Relaxed structures from a DFT study of these cases:
- bulk tetragonal (P4mm) PbTiO3; stress-free
- bulk cubic perovskite SrNbO3; stress-free
- a shorted capacitor of tetragonal (P4mm) PbTiO3 (001) between SrO-ended SrNbO3(001) electrodes; 17 cation planes thick, ending in TiO2, cubic perovskite SrNbO3 strained to fit the film, abrupt single-domain model

They can include metastable forms, forms that only their symmetry keeps from distorting, and reference structures, such as a clean host or a free molecule. Many lattices were held, and may come from another functional. Learned potentials proposed many of the starting structures, and made any amorphous part.

A periodic stack of film and electrode (3 Nb, 36 O, 8 Pb, 4 Sr and 9 Ti atoms), relaxed in r2SCAN+rVV10 with its third lattice vector free:
60
Lattice="3.8785 0 0 0 3.8785 0 0 0 49.215" pbc="T T T"
O 1.939 0 1.543
O 0 1.939 1.543
Ti 1.939 1.939 1.869
O 1.939 1.939 3.648
Pb 0 0 4.086
O 1.939 0 5.705
O 0 1.939 5.705
Ti 1.939 1.939 6.025
O 1.939 1.939 7.807
Pb 0 0 8.231
O 1.939 0 9.854
O 0 1.939 9.854
Ti 1.939 1.939 10.164
O 1.939 1.939 11.952
Pb 0 0 12.35
O 1.939 0 13.983
O 0 1.939 13.983
Ti 1.939 1.939 14.274
O 1.939 1.939 16.076
Pb 0 0 16.433
O 1.939 0 18.086
O 0 1.939 18.086
Ti 1.939 1.939 18.341
O 1.939 1.939 20.167
Pb 0 0 20.467
O 1.939 0 22.168
O 0 1.939 22.168
Ti 1.939 1.939 22.358
O 1.939 1.939 24.229
Pb 0 0 24.43
O 1.939 0 26.236
O 0 1.939 26.236
Ti 1.939 1.939 26.323
Pb 0 0 28.305
O 1.939 1.939 28.265
O 1.939 0 30.309
O 0 1.939 30.309
Ti 1.939 1.939 30.264
Sr 0 0 32.109
O 1.939 1.939 32.272
O 1.939 0 34.326
O 0 1.939 34.326
Nb 1.939 1.939 34.283
Sr 0 0 36.326
O 1.939 1.939 36.346
O 1.939 0 38.382
O 0 1.939 38.382
Nb 1.939 1.939 38.397
O 1.939 1.939 40.439
Sr 0 0 40.509
O 1.939 0 42.381
O 0 1.939 42.381
Nb 1.939 1.939 42.594
O 1.939 1.939 44.47
Sr 0 0 44.994
O 1.939 0 46.568
O 0 1.939 46.568
Ti 1.939 1.939 46.929
O 1.939 1.939 48.701
Pb 0 0 49.142
